Relaxed structures from a DFT study of a neutral Pb atom on Si's site in Cl-covered Si(001)-2×1

They can include metastable forms and reference structures, such as a clean host or a free molecule. Learned potentials proposed many of the starting structures, and made any amorphous part.

A slab (Cl16H32PbSi223), relaxed in r2SCAN+rVV10 with the first 64 atoms held:
272
Lattice="15.3748 0 0 0 15.3748 0 0 0 32.5" pbc="T T F"
H 1.133 1.922 6
H 2.711 1.922 6
H 4.977 1.922 6
H 6.554 1.922 6
H 8.82 1.922 6
H 10.398 1.922 6
H 12.664 1.922 6
H 14.242 1.922 6
H 1.133 5.766 6
H 2.711 5.766 6
H 4.977 5.766 6
H 6.554 5.766 6
H 8.82 5.766 6
H 10.398 5.766 6
H 12.664 5.766 6
H 14.242 5.766 6
H 1.133 9.609 6
H 2.711 9.609 6
H 4.977 9.609 6
H 6.554 9.609 6
H 8.82 9.609 6
H 10.398 9.609 6
H 12.664 9.609 6
H 14.242 9.609 6
H 1.133 13.453 6
H 2.711 13.453 6
H 4.977 13.453 6
H 6.554 13.453 6
H 8.82 13.453 6
H 10.398 13.453 6
H 12.664 13.453 6
H 14.242 13.453 6
Si 0 1.922 6.968
Si 3.844 1.922 6.968
Si 7.687 1.922 6.968
Si 11.531 1.922 6.968
Si 0 5.766 6.968
Si 3.844 5.766 6.968
Si 7.687 5.766 6.968
Si 11.531 5.766 6.968
Si 0 9.609 6.968
Si 3.844 9.609 6.968
Si 7.687 9.609 6.968
Si 11.531 9.609 6.968
Si 0 13.453 6.968
Si 3.844 13.453 6.968
Si 7.687 13.453 6.968
Si 11.531 13.453 6.968
Si 0 0 8.327
Si 3.844 0 8.327
Si 7.687 0 8.327
Si 11.531 0 8.327
Si 0 3.844 8.327
Si 3.844 3.844 8.327
Si 7.687 3.844 8.327
Si 11.531 3.844 8.327
Si 0 7.687 8.327
Si 3.844 7.687 8.327
Si 7.687 7.687 8.327
Si 11.531 7.687 8.327
Si 0 11.531 8.327
Si 3.844 11.531 8.327
Si 7.687 11.531 8.327
Si 11.531 11.531 8.327
Si 1.922 0.003 9.679
Si 5.765 0 9.688
Si 9.609 0.001 9.681
Si 13.453 0 9.688
Si 1.922 3.844 9.681
Si 5.765 3.844 9.688
Si 9.609 3.844 9.682
Si 13.453 3.844 9.688
Si 1.922 7.687 9.681
Si 5.765 7.687 9.688
Si 9.609 7.687 9.682
Si 13.453 7.687 9.688
Si 1.922 11.529 9.679
Si 5.765 11.531 9.688
Si 9.609 11.53 9.681
Si 13.453 11.531 9.688
Si 1.922 1.924 11.037
Si 5.765 1.922 11.049
Si 9.609 1.922 11.038
Si 13.454 1.922 11.049
Si 1.922 5.766 11.036
Si 5.765 5.766 11.049
Si 9.609 5.766 11.038
Si 13.453 5.766 11.049
Si 1.922 9.608 11.037
Si 5.765 9.609 11.049
Si 9.609 9.609 11.038
Si 13.454 9.609 11.049
Si 1.922 13.453 11.028
Si 5.765 13.453 11.048
Si 9.609 13.453 11.035
Si 13.454 13.453 11.048
Si 0.008 1.923 12.403
Si 3.836 1.924 12.403
Si 7.694 1.922 12.402
Si 11.525 1.922 12.402
Si 0.008 5.765 12.402
Si 3.836 5.766 12.402
Si 7.694 5.765 12.403
Si 11.525 5.766 12.403
Si 0.008 9.608 12.403
Si 3.836 9.608 12.403
Si 7.694 9.609 12.402
Si 11.525 9.609 12.402
Si 0.013 13.453 12.395
Si 3.831 13.453 12.395
Si 7.694 13.453 12.4
Si 11.524 13.453 12.399
Si 11.521 -0.001 13.76
Si 0.012 3.845 13.763
Si 3.832 3.846 13.763
Si 7.697 3.844 13.762
Si 11.522 3.844 13.762
Si 0.012 7.685 13.763
Si 3.832 7.686 13.763
Si 7.697 7.687 13.762
Si 11.522 7.688 13.762
Si 0.017 11.534 13.756
Si 3.827 11.534 13.756
Si 7.697 11.532 13.76
Si 11.521 11.533 13.76
Si 0.017 15.371 13.756
Si 3.827 15.372 13.756
Si 7.697 15.373 13.76
Si 1.922 0.001 15.147
Si 9.609 -0.001 15.141
Si 1.922 3.845 15.147
Si 5.765 3.845 15.101
Si 9.609 3.843 15.142
Si 13.454 3.845 15.101
Si 1.922 7.686 15.147
Si 5.765 7.686 15.101
Si 9.609 7.688 15.142
Si 13.454 7.686 15.101
Si 1.922 11.53 15.147
Si 5.758 11.539 15.088
Si 9.609 11.532 15.141
Si 13.46 11.539 15.088
Si 5.758 15.367 15.088
Si 13.46 15.367 15.088
Si 5.753 1.911 16.434
Si 13.465 1.911 16.434
Si 5.753 9.62 16.434
Si 13.466 9.62 16.434
Si 5.762 13.453 16.449
Si 13.456 13.453 16.449
Si 1.922 1.925 16.518
Si 9.609 1.921 16.509
Si 1.922 5.766 16.52
Si 5.768 5.766 16.457
Si 9.609 5.766 16.51
Si 13.45 5.766 16.457
Si 1.922 9.606 16.518
Si 9.609 9.611 16.509
Si 1.922 13.453 16.515
Si 9.609 13.453 16.51
Si 3.878 1.923 17.844
Si 7.638 1.907 17.817
Si 11.581 1.907 17.817
Si 15.34 1.924 17.844
Si 3.879 5.765 17.849
Si 7.662 5.766 17.846
Si 11.556 5.765 17.847
Si 15.34 5.766 17.849
Si 3.879 9.608 17.844
Si 7.638 9.624 17.817
Si 11.581 9.624 17.817
Si 15.34 9.608 17.844
Si 3.876 13.453 17.844
Si 7.653 13.453 17.837
Si 11.565 13.453 17.838
Si 15.342 13.453 17.844
Si 3.89 0.001 19.204
Si 7.64 -0.001 19.198
Si 11.579 -0.001 19.198
Si 15.328 0.002 19.204
Si 3.898 3.845 19.211
Si 7.619 3.819 19.177
Si 11.599 3.819 19.177
Si 15.32 3.845 19.211
Si 3.898 7.686 19.211
Si 7.619 7.712 19.177
Si 11.599 7.712 19.177
Si 15.32 7.686 19.211
Si 3.89 11.53 19.204
Si 7.64 11.532 19.198
Si 11.579 11.532 19.198
Si 15.328 11.53 19.204
Si 9.609 3.669 20.365
Si 9.609 7.862 20.364
Si 1.922 0 20.468
Si 1.922 3.839 20.463
Si 1.922 7.691 20.463
Si 1.922 11.531 20.468
Si 9.609 11.554 20.461
Si 9.609 15.352 20.461
Si 5.768 0.001 20.653
Si 13.451 0.001 20.654
Si 5.775 3.845 20.673
Si 13.444 3.845 20.673
Si 5.775 7.686 20.673
Si 13.444 7.686 20.673
Si 5.768 11.53 20.653
Si 13.45 11.53 20.653
Si 1.922 1.922 21.796
Si 9.609 1.867 21.808
Si 1.922 5.765 21.779
Pb 9.609 5.766 21.842
Si 1.922 9.609 21.796
Si 9.609 9.664 21.808
Si 1.922 13.453 21.795
Si 9.609 13.453 21.787
Si 5.765 13.453 22.043
Si 13.453 13.453 22.043
Si 5.772 1.919 22.056
Si 13.447 1.919 22.056
Si 5.748 5.765 22.086
Si 13.471 5.766 22.086
Si 5.772 9.612 22.056
Si 13.447 9.612 22.056
Si 0.097 1.921 23.287
Si 3.747 1.921 23.286
Si 7.789 1.928 23.303
Si 11.429 1.928 23.302
Si 0.125 5.766 23.278
Si 3.719 5.766 23.277
Si 0.097 9.61 23.287
Si 3.747 9.61 23.287
Si 7.789 9.603 23.303
Si 11.429 9.603 23.302
Si 0.096 13.453 23.285
Si 3.748 13.453 23.285
Si 7.786 13.453 23.275
Si 11.432 13.453 23.275
Si 7.614 5.766 23.534
Si 11.604 5.766 23.534
Si 0.714 -0.001 24.5
Si 3.13 -0.001 24.5
Si 0.716 3.842 24.501
Si 3.129 3.842 24.5
Si 0.715 7.689 24.501
Si 3.129 7.689 24.5
Si 0.714 11.532 24.5
Si 3.13 11.532 24.5
Si 8.401 11.538 24.502
Si 10.818 11.538 24.501
Si 8.401 15.368 24.502
Si 10.818 15.368 24.502
Si 8.39 3.824 24.592
Si 10.829 3.824 24.592
Si 8.39 7.708 24.592
Si 10.829 7.708 24.592
Cl 0.008 0.001 26.433
Cl 3.837 0.001 26.433
Cl 3.859 3.854 26.425
Cl 15.363 3.853 26.426
Cl 3.859 7.677 26.425
Cl 15.361 7.677 26.426
Cl 0.009 11.53 26.434
Cl 3.836 11.53 26.433
Cl 7.691 11.572 26.433
Cl 11.528 11.572 26.433
Cl 7.692 15.333 26.433
Cl 11.528 15.334 26.433
Cl 7.749 3.668 26.545
Cl 11.471 3.668 26.545
Cl 7.748 7.863 26.545
Cl 11.47 7.863 26.545

A slab (Cl16H32PbSi223), relaxed in r2SCAN+rVV10 with the first 64 atoms held:
272
Lattice="15.3748 0 0 0 15.3748 0 0 0 32.5" pbc="T T F"
H 1.133 1.922 6
H 2.711 1.922 6
H 4.977 1.922 6
H 6.554 1.922 6
H 8.82 1.922 6
H 10.398 1.922 6
H 12.664 1.922 6
H 14.242 1.922 6
H 1.133 5.766 6
H 2.711 5.766 6
H 4.977 5.766 6
H 6.554 5.766 6
H 8.82 5.766 6
H 10.398 5.766 6
H 12.664 5.766 6
H 14.242 5.766 6
H 1.133 9.609 6
H 2.711 9.609 6
H 4.977 9.609 6
H 6.554 9.609 6
H 8.82 9.609 6
H 10.398 9.609 6
H 12.664 9.609 6
H 14.242 9.609 6
H 1.133 13.453 6
H 2.711 13.453 6
H 4.977 13.453 6
H 6.554 13.453 6
H 8.82 13.453 6
H 10.398 13.453 6
H 12.664 13.453 6
H 14.242 13.453 6
Si 0 1.922 6.968
Si 3.844 1.922 6.968
Si 7.687 1.922 6.968
Si 11.531 1.922 6.968
Si 0 5.766 6.968
Si 3.844 5.766 6.968
Si 7.687 5.766 6.968
Si 11.531 5.766 6.968
Si 0 9.609 6.968
Si 3.844 9.609 6.968
Si 7.687 9.609 6.968
Si 11.531 9.609 6.968
Si 0 13.453 6.968
Si 3.844 13.453 6.968
Si 7.687 13.453 6.968
Si 11.531 13.453 6.968
Si 0 0 8.327
Si 3.844 0 8.327
Si 7.687 0 8.327
Si 11.531 0 8.327
Si 0 3.844 8.327
Si 3.844 3.844 8.327
Si 7.687 3.844 8.327
Si 11.531 3.844 8.327
Si 0 7.687 8.327
Si 3.844 7.687 8.327
Si 7.687 7.687 8.327
Si 11.531 7.687 8.327
Si 0 11.531 8.327
Si 3.844 11.531 8.327
Si 7.687 11.531 8.327
Si 11.531 11.531 8.327
Si 1.922 0 9.682
Si 5.766 0 9.687
Si 9.609 0 9.682
Si 13.453 0 9.681
Si 1.922 3.843 9.682
Si 5.766 3.843 9.688
Si 9.609 3.843 9.682
Si 13.453 3.843 9.687
Si 1.922 7.687 9.682
Si 5.766 7.687 9.688
Si 9.609 7.687 9.682
Si 13.453 7.687 9.686
Si 1.922 11.532 9.682
Si 5.766 11.531 9.688
Si 9.609 11.532 9.682
Si 13.453 11.532 9.687
Si 1.923 1.921 11.039
Si 5.766 1.921 11.048
Si 9.609 1.921 11.039
Si 13.453 1.917 11.042
Si 1.922 5.765 11.039
Si 5.766 5.765 11.049
Si 9.609 5.765 11.039
Si 13.453 5.766 11.047
Si 1.922 9.61 11.039
Si 5.766 9.609 11.049
Si 9.609 9.61 11.039
Si 13.453 9.609 11.047
Si 1.922 13.454 11.039
Si 5.766 13.454 11.048
Si 9.609 13.454 11.039
Si 13.453 13.458 11.042
Si 0.003 1.915 12.397
Si 3.839 1.92 12.403
Si 7.692 1.92 12.403
Si 11.528 1.916 12.397
Si 0.005 5.764 12.402
Si 3.838 5.765 12.403
Si 7.694 5.764 12.403
Si 11.526 5.765 12.401
Si 0.005 9.61 12.401
Si 3.838 9.61 12.403
Si 7.694 9.61 12.403
Si 11.526 9.61 12.401
Si 0.003 13.459 12.397
Si 3.839 13.455 12.403
Si 7.692 13.454 12.404
Si 11.528 13.459 12.397
Si 0.01 0 13.766
Si 3.835 0 13.767
Si 7.696 0 13.767
Si 11.521 0 13.766
Si 0.002 3.836 13.752
Si 3.835 3.842 13.762
Si 7.697 3.841 13.762
Si 11.53 3.836 13.752
Si 0.008 7.687 13.761
Si 3.833 7.688 13.762
Si 7.698 7.687 13.762
Si 11.523 7.688 13.761
Si 0.002 11.538 13.752
Si 3.835 11.533 13.762
Si 7.696 11.533 13.762
Si 11.53 11.539 13.752
Si 1.923 0 15.148
Si 5.766 0 15.11
Si 9.608 0 15.148
Si 13.453 0 15.105
Si 1.911 3.83 15.125
Si 5.766 3.843 15.105
Si 9.62 3.83 15.125
Si 13.453 3.842 15.102
Si 1.92 7.687 15.14
Si 5.766 7.687 15.1
Si 9.612 7.687 15.14
Si 13.453 7.687 15.104
Si 1.911 11.545 15.125
Si 5.766 11.532 15.105
Si 9.62 11.545 15.125
Si 13.453 11.533 15.102
Si 1.924 1.923 16.515
Si 5.766 1.923 16.462
Si 9.607 1.923 16.515
Si 13.453 1.922 16.457
Si 1.904 5.746 16.486
Si 9.627 5.746 16.486
Si 5.766 5.767 16.454
Si 13.453 5.764 16.455
Si 1.904 9.629 16.486
Si 5.766 9.607 16.454
Si 9.627 9.629 16.486
Si 13.453 9.611 16.455
Si 1.924 13.452 16.515
Si 5.766 13.452 16.462
Si 9.607 13.452 16.515
Si 13.453 13.453 16.457
Si 11.56 1.923 17.844
Si 15.346 1.923 17.844
Si 3.848 5.739 17.81
Si 7.683 5.739 17.81
Si 11.562 5.765 17.844
Si 15.344 5.766 17.844
Si 3.848 9.636 17.81
Si 7.683 9.636 17.81
Si 11.562 9.609 17.844
Si 15.344 9.61 17.844
Si 11.56 13.451 17.844
Si 15.346 13.452 17.844
Si 3.875 1.924 17.854
Si 7.656 1.924 17.854
Si 3.875 13.45 17.854
Si 7.656 13.451 17.854
Si 3.73 7.687 19.086
Si 7.801 7.688 19.086
Si 3.89 0 19.215
Si 7.641 0 19.215
Si 11.571 0 19.202
Si 15.335 0 19.202
Si 3.888 3.847 19.218
Si 7.643 3.847 19.218
Si 11.576 3.845 19.206
Si 15.33 3.845 19.206
Si 11.595 7.687 19.21
Si 15.311 7.688 19.21
Si 3.888 11.528 19.218
Si 7.644 11.528 19.218
Si 11.576 11.53 19.206
Si 15.33 11.53 19.206
Si 1.921 0 20.48
Si 9.61 0 20.48
Si 1.919 3.843 20.479
Si 9.612 3.843 20.479
Si 1.883 7.687 20.485
Si 9.648 7.687 20.485
Si 1.919 11.532 20.479
Si 9.612 11.532 20.479
Si 13.453 0 20.639
Si 5.766 0 20.672
Si 5.766 3.807 20.677
Si 13.453 3.845 20.654
Pb 5.765 7.688 20.698
Si 13.453 7.687 20.657
Si 13.453 11.529 20.654
Si 5.766 11.568 20.677
Si 1.919 1.923 21.809
Si 9.612 1.923 21.809
Si 1.93 5.759 21.814
Si 9.601 5.759 21.814
Si 1.93 9.616 21.814
Si 9.601 9.616 21.814
Si 1.919 13.452 21.809
Si 9.612 13.452 21.809
Si 13.453 1.916 22.035
Si 13.453 13.459 22.035
Si 5.766 1.903 22.068
Si 13.453 5.766 22.05
Si 13.453 9.609 22.05
Si 5.766 13.471 22.068
Si 5.766 5.584 22.221
Si 5.765 9.791 22.221
Si 0.083 1.917 23.287
Si 3.737 1.925 23.307
Si 7.794 1.925 23.307
Si 11.448 1.917 23.286
Si 0.095 5.762 23.297
Si 11.436 5.761 23.297
Si 0.095 9.613 23.297
Si 11.436 9.613 23.297
Si 3.737 13.45 23.307
Si 7.794 13.45 23.307
Si 0.083 13.458 23.286
Si 11.448 13.458 23.286
Si 3.718 5.728 23.36
Si 7.814 5.728 23.36
Si 3.717 9.646 23.36
Si 7.813 9.647 23.36
Si 0.702 0 24.505
Si 3.118 0 24.51
Si 8.413 0 24.51
Si 10.829 0 24.505
Si 0.672 3.829 24.521
Si 10.859 3.829 24.521
Si 0.709 7.687 24.512
Si 3.129 7.687 24.536
Si 8.402 7.688 24.536
Si 10.822 7.687 24.512
Si 0.672 11.546 24.521
Si 10.859 11.545 24.521
Si 3.078 3.815 24.559
Si 8.453 3.816 24.559
Si 3.078 11.559 24.559
Si 8.453 11.559 24.559
Cl 3.822 0 26.445
Cl 7.71 0 26.446
Cl 11.538 0 26.438
Cl 15.368 0 26.438
Cl 11.595 3.834 26.442
Cl 15.311 3.834 26.443
Cl 11.535 7.687 26.443
Cl 15.371 7.687 26.443
Cl 11.596 11.541 26.442
Cl 15.311 11.54 26.442
Cl 3.781 3.802 26.493
Cl 7.75 3.802 26.494
Cl 3.817 7.688 26.476
Cl 7.715 7.687 26.476
Cl 3.78 11.573 26.494
Cl 7.75 11.573 26.493

A slab (Cl16H32PbSi223), relaxed in r2SCAN+rVV10 with the first 64 atoms held:
272
Lattice="15.3748 0 0 0 15.3748 0 0 0 32.5" pbc="T T F"
H 1.133 1.922 6
H 2.711 1.922 6
H 4.977 1.922 6
H 6.554 1.922 6
H 8.82 1.922 6
H 10.398 1.922 6
H 12.664 1.922 6
H 14.242 1.922 6
H 1.133 5.766 6
H 2.711 5.766 6
H 4.977 5.766 6
H 6.554 5.766 6
H 8.82 5.766 6
H 10.398 5.766 6
H 12.664 5.766 6
H 14.242 5.766 6
H 1.133 9.609 6
H 2.711 9.609 6
H 4.977 9.609 6
H 6.554 9.609 6
H 8.82 9.609 6
H 10.398 9.609 6
H 12.664 9.609 6
H 14.242 9.609 6
H 1.133 13.453 6
H 2.711 13.453 6
H 4.977 13.453 6
H 6.554 13.453 6
H 8.82 13.453 6
H 10.398 13.453 6
H 12.664 13.453 6
H 14.242 13.453 6
Si 0 1.922 6.968
Si 3.844 1.922 6.968
Si 7.687 1.922 6.968
Si 11.531 1.922 6.968
Si 0 5.766 6.968
Si 3.844 5.766 6.968
Si 7.687 5.766 6.968
Si 11.531 5.766 6.968
Si 0 9.609 6.968
Si 3.844 9.609 6.968
Si 7.687 9.609 6.968
Si 11.531 9.609 6.968
Si 0 13.453 6.968
Si 3.844 13.453 6.968
Si 7.687 13.453 6.968
Si 11.531 13.453 6.968
Si 0 0 8.327
Si 3.844 0 8.327
Si 7.687 0 8.327
Si 11.531 0 8.327
Si 0 3.844 8.327
Si 3.844 3.844 8.327
Si 7.687 3.844 8.327
Si 11.531 3.844 8.327
Si 0 7.687 8.327
Si 3.844 7.687 8.327
Si 7.687 7.687 8.327
Si 11.531 7.687 8.327
Si 0 11.531 8.327
Si 3.844 11.531 8.327
Si 7.687 11.531 8.327
Si 11.531 11.531 8.327
Si 1.922 0 9.675
Si 5.766 0 9.688
Si 9.609 0 9.681
Si 13.452 0 9.688
Si 1.922 3.843 9.681
Si 5.766 3.843 9.688
Si 9.609 3.844 9.682
Si 13.453 3.843 9.688
Si 1.922 7.687 9.68
Si 5.766 7.688 9.688
Si 9.609 7.688 9.682
Si 13.453 7.687 9.688
Si 1.922 11.532 9.681
Si 5.765 11.532 9.688
Si 9.609 11.531 9.682
Si 13.453 11.531 9.688
Si 1.922 1.917 11.03
Si 5.766 1.921 11.05
Si 9.609 1.921 11.038
Si 13.452 1.921 11.05
Si 1.922 5.766 11.035
Si 5.765 5.765 11.05
Si 9.609 5.766 11.039
Si 13.453 5.765 11.05
Si 1.922 9.609 11.036
Si 5.765 9.61 11.05
Si 9.609 9.609 11.039
Si 13.453 9.609 11.05
Si 1.922 13.458 11.031
Si 5.766 13.453 11.05
Si 9.609 13.454 11.038
Si 13.452 13.453 11.05
Si 0.01 1.915 12.396
Si 3.833 1.916 12.396
Si 7.695 1.92 12.404
Si 11.523 1.921 12.404
Si 0.008 5.764 12.401
Si 3.835 5.765 12.401
Si 7.694 5.765 12.404
Si 11.525 5.765 12.404
Si 0.008 9.61 12.401
Si 3.835 9.61 12.402
Si 7.694 9.61 12.404
Si 11.525 9.61 12.404
Si 0.01 13.458 12.396
Si 3.833 13.459 12.397
Si 7.695 13.454 12.404
Si 11.523 13.454 12.404
Si 0.011 -0.001 13.764
Si 3.833 0.001 13.764
Si 7.698 0 13.766
Si 11.52 0 13.766
Si 0.019 3.835 13.751
Si 3.824 3.836 13.751
Si 7.698 3.842 13.763
Si 11.52 3.843 13.763
Si 0.012 7.687 13.761
Si 3.831 7.688 13.761
Si 7.696 7.687 13.763
Si 11.522 7.688 13.763
Si 0.019 11.538 13.752
Si 3.824 11.539 13.752
Si 7.698 11.532 13.763
Si 11.52 11.532 13.764
Si 1.922 0 15.147
Si 5.766 0 15.105
Si 9.609 0 15.149
Si 13.453 0 15.105
Si 1.922 3.841 15.144
Si 5.753 3.829 15.083
Si 9.609 3.846 15.149
Si 13.465 3.829 15.083
Si 1.922 7.687 15.146
Si 5.762 7.688 15.099
Si 9.609 7.688 15.143
Si 13.456 7.687 15.099
Si 1.922 11.534 15.145
Si 5.753 11.546 15.083
Si 9.609 11.528 15.15
Si 13.465 11.545 15.083
Si 5.747 5.746 16.427
Si 13.471 5.745 16.427
Si 5.747 9.629 16.427
Si 13.471 9.629 16.427
Si 1.922 1.921 16.517
Si 5.764 1.922 16.455
Si 9.609 1.923 16.518
Si 13.454 1.921 16.455
Si 1.922 5.764 16.514
Si 9.609 5.772 16.518
Si 1.922 9.611 16.515
Si 9.609 9.603 16.518
Si 1.922 13.454 16.517
Si 5.764 13.453 16.455
Si 9.609 13.451 16.518
Si 13.454 13.453 16.455
Si 3.876 1.92 17.847
Si 7.655 1.924 17.848
Si 11.563 1.923 17.848
Si 15.343 1.92 17.847
Si 7.627 5.743 17.813
Si 11.591 5.742 17.813
Si 3.875 5.763 17.844
Si 15.343 5.763 17.844
Si 3.875 9.612 17.844
Si 7.627 9.632 17.813
Si 11.591 9.632 17.813
Si 15.343 9.612 17.844
Si 3.876 13.454 17.847
Si 7.655 13.451 17.848
Si 11.563 13.451 17.848
Si 15.342 13.454 17.847
Si 7.457 7.688 19.096
Si 11.762 7.687 19.096
Si 3.892 0 19.211
Si 7.642 0 19.209
Si 11.576 0 19.209
Si 15.326 0 19.211
Si 3.89 3.843 19.207
Si 7.64 3.846 19.213
Si 11.579 3.845 19.213
Si 15.328 3.843 19.207
Si 3.873 7.687 19.207
Si 15.346 7.687 19.207
Si 3.89 11.532 19.207
Si 7.64 11.529 19.213
Si 11.578 11.529 19.213
Si 15.328 11.532 19.207
Si 1.922 0 20.471
Si 9.609 0 20.475
Si 1.922 3.842 20.47
Si 9.609 3.797 20.481
Si 1.922 7.687 20.468
Pb 9.61 7.687 20.48
Si 1.922 11.533 20.47
Si 9.609 11.578 20.481
Si 5.769 0 20.664
Si 13.449 0 20.664
Si 5.764 3.84 20.662
Si 13.454 3.84 20.662
Si 5.722 7.688 20.672
Si 13.497 7.688 20.672
Si 5.764 11.535 20.662
Si 13.454 11.535 20.662
Si 1.922 1.922 21.799
Si 9.609 1.897 21.809
Si 1.922 5.765 21.795
Si 1.922 9.609 21.794
Si 1.922 13.453 21.799
Si 9.609 13.477 21.81
Si 9.609 5.582 21.947
Si 9.609 9.792 21.947
Si 5.771 1.922 22.06
Si 13.448 1.922 22.06
Si 5.771 5.756 22.063
Si 13.448 5.756 22.063
Si 5.771 9.619 22.063
Si 13.448 9.619 22.063
Si 5.771 13.453 22.06
Si 13.447 13.453 22.06
Si 0.098 1.921 23.29
Si 3.746 1.921 23.29
Si 7.79 1.926 23.306
Si 11.429 1.925 23.306
Si 0.1 5.764 23.288
Si 3.743 5.764 23.288
Si 0.1 9.611 23.288
Si 3.744 9.611 23.288
Si 7.79 13.449 23.307
Si 11.429 13.449 23.306
Si 0.098 13.453 23.29
Si 3.746 13.453 23.29
Si 7.757 5.728 23.371
Si 11.461 5.727 23.371
Si 7.757 9.648 23.371
Si 11.461 9.648 23.371
Si 0.714 0 24.505
Si 3.13 0 24.505
Si 8.401 0 24.515
Si 10.819 0 24.515
Si 0.715 3.843 24.504
Si 3.13 3.843 24.505
Si 0.714 7.687 24.501
Si 3.13 7.688 24.501
Si 8.401 7.688 24.52
Si 10.819 7.687 24.52
Si 0.715 11.532 24.505
Si 3.129 11.532 24.504
Si 8.393 3.82 24.585
Si 10.824 3.819 24.585
Si 8.394 11.556 24.585
Si 10.825 11.555 24.585
Cl 0.007 -0.001 26.438
Cl 3.838 -0.001 26.438
Cl 7.694 0 26.448
Cl 11.526 0 26.448
Cl 0.003 3.845 26.436
Cl 3.844 3.848 26.436
Cl 0.001 7.688 26.433
Cl 3.844 7.687 26.432
Cl 0.001 11.528 26.436
Cl 3.842 11.53 26.436
Cl 7.705 3.734 26.523
Cl 11.511 3.733 26.523
Cl 7.727 7.687 26.468
Cl 11.494 7.687 26.468
Cl 7.707 11.639 26.524
Cl 11.513 11.64 26.524
